Relaxed structures: Fm-3m Au(110) on Immm Sr2PdO3(001)

5 cells of Au(110) on 4 of Sr2PdO3(001), with [001] along [010]; the film is strained by −2.9% and −3.2% in the plane and +5.0% along its normal. The learned potential PET-MAD placed the film on the substrate, for up to three pairs of terminations. DFT then relaxed up to 6 Å on each side of the interface, with the rest of the substrate held and the rest of the film rigid, and the same atoms of each slab alone.

The interface (Au40O48Pd16Sr32), relaxed in r2SCAN+rVV10:
136
Lattice="0 3.9924 0 -14.0734 0 0 0 0 50.4" pbc="T T F"
O -12.312 1.996 7.102
O -8.794 1.996 7.102
O -5.276 1.996 7.102
O -1.757 1.996 7.102
Sr -10.558 3.991 7.241
Sr -7.04 3.991 7.241
Sr -3.522 3.991 7.241
Sr -0.003 3.991 7.241
Pd -12.312 1.994 9.14
Pd -8.794 1.994 9.14
Pd -5.275 1.994 9.14
Pd -1.757 1.994 9.14
O -12.321 3.991 9.058
O -8.802 3.991 9.058
O -5.284 3.991 9.058
O -1.766 3.991 9.058
Sr -10.558 3.992 11.004
Sr -7.039 3.992 11.004
Sr -3.521 3.992 11.004
Sr -0.003 3.992 11.004
O -12.313 1.995 11.189
O -8.795 1.995 11.189
O -5.276 1.995 11.189
O -1.758 1.995 11.189
O -10.555 0 13.468
O -7.037 0 13.468
O -3.518 0 13.468
O 0 0 13.468
Sr -12.314 1.996 13.638
Sr -8.796 1.996 13.638
Sr -5.277 1.996 13.638
Sr -1.759 1.996 13.638
Pd -10.555 0 15.517
Pd -7.037 0 15.517
Pd -3.518 0 15.517
Pd 0 0 15.517
O -10.555 1.996 15.517
O -7.037 1.996 15.517
O -3.518 1.996 15.517
O 0 1.996 15.517
Sr -12.314 1.996 17.396
Sr -8.796 1.996 17.396
Sr -5.277 1.996 17.396
Sr -1.759 1.996 17.396
O -10.555 0 17.566
O -7.037 0 17.566
O -3.518 0 17.566
O 0 0 17.566
O -12.314 1.996 19.858
O -8.796 1.996 19.858
O -5.277 1.996 19.858
O -1.759 1.996 19.858
Sr -10.555 0 20.027
Sr -7.037 0 20.027
Sr -3.518 0 20.027
Sr 0 0 20.027
O -12.314 0 21.907
O -8.796 0 21.907
O -5.277 0 21.907
O -1.759 0 21.907
Pd -12.314 1.996 21.907
Pd -8.796 1.996 21.907
Pd -5.277 1.996 21.907
Pd -1.759 1.996 21.907
Sr -10.555 0 23.786
Sr -7.037 0 23.786
Sr -3.518 0 23.786
Sr 0 0 23.786
O -12.314 1.996 23.956
O -8.796 1.996 23.956
O -5.277 1.996 23.956
O -1.759 1.996 23.956
O -10.53 0.001 26.238
O -7.038 0.001 26.211
O -3.54 0.002 26.23
O -0.015 0.001 26.239
Sr -12.31 1.998 26.44
Sr -8.794 1.997 26.409
Sr -5.265 1.995 26.407
Sr -1.741 1.997 26.426
Pd -7.034 0.002 28.25
Pd -10.463 0.002 28.292
Pd -3.59 0.002 28.279
Pd -0.054 0.002 28.306
O -13.986 1.998 28.364
O -10.593 1.998 28.37
O -7.002 1.998 28.351
O -3.434 1.999 28.356
Sr -12.3 2 30.247
Sr -8.765 2 30.208
Sr -5.272 2.001 30.205
Sr -1.749 1.997 30.235
O -10.502 0.002 30.343
O -7.024 0.002 30.304
O -3.549 0.003 30.331
O -0.023 0.002 30.339
Au -6.943 0.01 32.606
Au -4.047 0.009 32.635
Au -9.82 0.009 32.66
Au -1.251 0.008 32.818
Au -12.586 0.009 32.876
Au -8.346 2.006 34.031
Au -5.517 2.006 34.013
Au -2.709 2.005 34.141
Au -11.144 2.005 34.187
Au -13.969 2.005 34.264
Au -6.926 0.01 35.582
Au -4.142 0.01 35.629
Au -9.713 0.01 35.662
Au -12.542 0.01 35.801
Au -1.328 0.009 35.77
Au -13.976 2.006 37.241
Au -11.109 2.006 37.218
Au -8.309 2.007 37.165
Au -5.541 2.006 37.157
Au -2.753 2.006 37.204
Au -12.56 0.01 38.748
Au -9.746 0.01 38.748
Au -6.931 0.01 38.748
Au -4.116 0.01 38.748
Au -1.301 0.01 38.748
Au -13.965 2.006 40.266
Au -11.15 2.006 40.266
Au -8.335 2.006 40.266
Au -5.521 2.006 40.266
Au -2.706 2.006 40.266
Au -12.557 0.008 41.874
Au -9.742 0.008 41.874
Au -6.927 0.008 41.874
Au -4.113 0.008 41.874
Au -1.298 0.008 41.874
Au -13.962 2.005 43.277
Au -11.147 2.005 43.277
Au -8.332 2.005 43.277
Au -5.518 2.005 43.277
Au -2.703 2.005 43.277

The strained slab of Fm-3m Au(110) alone (Au40), relaxed in r2SCAN+rVV10:
40
Lattice="0 3.9924 0 -14.0734 0 0 0 0 24" pbc="T T F"
Au -12.56 0.013 6.768
Au -9.746 0.013 6.768
Au -6.931 0.013 6.768
Au -4.116 0.013 6.768
Au -1.302 0.013 6.768
Au -13.968 2.01 8.16
Au -11.153 2.01 8.16
Au -8.339 2.01 8.16
Au -5.524 2.01 8.16
Au -2.709 2.01 8.16
Au -12.562 0.013 9.738
Au -9.747 0.013 9.738
Au -6.933 0.013 9.738
Au -4.118 0.013 9.738
Au -1.303 0.013 9.738
Au -13.97 2.01 11.222
Au -11.155 2.01 11.222
Au -8.341 2.01 11.222
Au -5.526 2.01 11.222
Au -2.711 2.01 11.222
Au -12.563 0.013 12.776
Au -9.748 0.013 12.776
Au -6.934 0.013 12.776
Au -4.119 0.013 12.776
Au -1.304 0.013 12.776
Au -13.967 2.009 14.293
Au -11.153 2.009 14.293
Au -8.338 2.009 14.293
Au -5.523 2.009 14.293
Au -2.709 2.009 14.293
Au -12.559 0.011 15.901
Au -9.745 0.011 15.901
Au -6.93 0.011 15.901
Au -4.115 0.011 15.901
Au -1.301 0.011 15.901
Au -13.964 2.008 17.304
Au -11.15 2.008 17.304
Au -8.335 2.008 17.304
Au -5.52 2.008 17.304
Au -2.706 2.008 17.304
